Relaxed structures from a DFT study of an interstitial O2 molecule in amorphous In-Ga-Zn oxide (In:Ga:Zn = 1:2:1)

They can include metastable forms and reference structures, such as a clean host or a free molecule. Learned potentials proposed many of the starting structures, and made any amorphous part.

A periodic cell (Ga36In18O101Zn18, charge -2), relaxed in HSE06:
173
Lattice="13.0268 0 0 0 13.0268 0 0 0 13.0268" pbc="T T T"
Ga 3.368 8.174 0.047
O 12.803 3.831 0.134
O 8.48 12.966 0.067
O 3.314 12.644 0.244
Ga 1.355 2.85 0.324
Ga 10.411 8.075 0.322
O 7.007 2.583 0.546
O 8.123 5.435 0.471
O 4.835 9.122 0.488
Ga 8.609 1.611 0.651
O 12.354 8.435 0.749
Ga 11.954 10.312 0.701
O 10.165 9.896 0.79
Ga 11.273 3.118 0.923
O 0.295 11.617 0.947
Zn 8.779 11.274 0.995
Ga 1.429 5.959 1.116
Ga 0.02 0.471 1.253
O 2.27 4.321 1.278
O 4.277 2.429 1.425
O 1.547 1.504 1.514
O 2.916 7.048 1.518
O 7.309 9.946 1.546
O 11.617 1.583 1.842
O 9.672 7.359 1.94
Ga 9.119 5.588 1.969
O 10.591 4.479 2.067
In 3.397 0.347 2.2
Ga 3.735 3.996 2.341
O 5.47 4.615 2.349
Zn 5.625 9.006 2.258
O 8.488 1.717 2.497
In 6.333 2.256 2.522
O 0.258 6.164 2.463
O 6.897 7.524 2.536
Ga 8.374 8.654 2.495
Zn 12.643 8.109 2.72
O 9.664 11.95 2.698
O 5.535 0.281 2.757
O 11.999 10.116 2.763
O 2.904 11.407 2.8
In 0.866 11.01 3.055
Ga 6.431 5.91 3.208
Ga 2.719 7.822 3.182
O 1.3 8.925 3.303
O 0.252 0.017 3.414
O 4.231 8.742 3.493
Ga 9.187 0.423 3.6
O 8.152 5.21 3.569
In 11.802 5.225 3.58
Zn 12.06 1.546 3.717
Ga 10.467 10.594 3.663
O 9.167 9.359 3.95
O 3.176 3.943 4.13
O 3.117 0.954 4.194
O 12.492 3.393 4.238
Ga 6.001 12.546 4.347
O 6.059 2.681 4.535
O 12.045 7.102 4.515
In 3.464 10.333 4.557
O 7.732 0.14 4.695
O 10.604 0.763 4.725
O 5.571 6.297 4.742
O 2.408 6.788 4.694
Zn 1.348 3.733 4.831
O 5.497 10.864 4.801
Zn 4.223 2.256 5.033
Zn 3.833 5.501 5.094
O 1.589 11.106 5.136
In 1.472 0.214 5.227
Ga 8.6 4.642 5.33
O 10.424 5.067 5.446
Ga 0.708 6.993 5.423
O 11.146 10.967 5.383
O 8.57 2.867 5.648
Ga 7.141 1.64 5.718
O 5.545 0.446 5.93
O 1.119 2.184 5.953
O 0.587 5.211 6.022
Zn 11.772 3.571 6.088
Zn 10.83 6.971 6.059
Ga 11.195 12.998 6.298
O 3.717 9.186 6.402
Ga 6.126 6.486 6.469
O 0.384 8.425 6.473
In 5.996 9.937 6.609
In 0.158 10.481 6.576
O 7.593 5.418 6.73
O 12.958 12.611 6.683
O 9.525 8.18 6.824
In 9.848 10.202 6.821
O 7.822 10.874 6.93
O 4.032 2.425 7.033
O 4.43 5.773 6.989
O 11.207 1.796 7.088
Zn 3.276 7.378 7.213
O 2.706 0.209 7.293
Ga 4.519 0.596 7.424
Zn 9.33 2.322 7.376
O 6.293 8.049 7.375
O 7.755 1.145 7.494
Ga 2.155 2.126 7.45
O 10.039 12.236 7.54
Ga 8.223 12.433 7.88
O 12.283 3.962 7.992
Ga 0.829 5.031 7.972
O 1.619 6.703 8.065
O 11.405 6.768 8.109
Ga 3.327 9.888 8.146
O 11.761 9.851 8.097
O 1.67 10.585 8.138
O 2.227 3.828 8.181
Zn 4.285 4.192 8.203
O 4.922 10.8 8.188
Zn 12.978 8.08 8.397
Ga 12.289 2.152 8.569
Ga 9.874 7.772 8.583
O 9.261 3.707 8.685
Zn 10.775 5.029 8.816
O 0.979 1.608 8.864
O 6.02 3.548 8.902
In 1.444 12.502 8.905
O 5.308 0.346 9.001
In 7.526 4.971 8.953
O 3.663 8.267 9.03
Zn 5.647 8.07 9.325
O 8.97 6.461 9.46
O 9.701 9.307 9.618
O 7.818 11.984 9.592
Zn 5.925 11.474 9.671
In 6.431 1.789 9.841
O 12.711 12.301 9.865
O 3.571 5.059 9.955
O 6.18 6.307 9.971
In 11.435 10.659 10.019
O 11.343 1.848 10.089
O 0.748 5.075 10.055
In 2.238 6.848 10.13
Zn 2.13 3.703 10.233
O 0.511 8.019 10.299
O 6.577 9.246 10.543
O 2.868 12.706 10.473
In 9.629 2.885 10.71
O 10.781 4.657 10.736
O 8.208 1.367 10.75
O 2.431 11.343 10.849
Ga 8.396 9.263 10.904
Ga 4.856 5.718 11.049
Ga 11.911 0.381 11.095
O 7.959 4.298 11.108
O 10.436 12.257 11.078
Ga 8.602 12.527 11.242
O 5.027 1.614 11.518
O 5.527 11.77 11.534
In 9.208 6.012 11.559
In 12.488 5.363 11.668
O 3.742 7.075 11.663
Ga 4.216 12.986 11.736
O 12.236 9.983 11.82
O 2.546 2.925 11.946
O 8.211 10.757 11.969
O 8.88 7.992 12.135
Ga 0.371 8.492 12.104
O 5.263 4.452 12.349
O 12.837 0.995 12.498
O 10.983 6.505 12.544
O 0.988 6.569 12.48
In 6.266 10.15 12.531
Ga 4.293 2.858 12.609
Ga 7.066 4.18 12.731
O 1.943 9.273 12.763
Zn 2.013 11.252 12.772
O 9.866 2.688 12.859
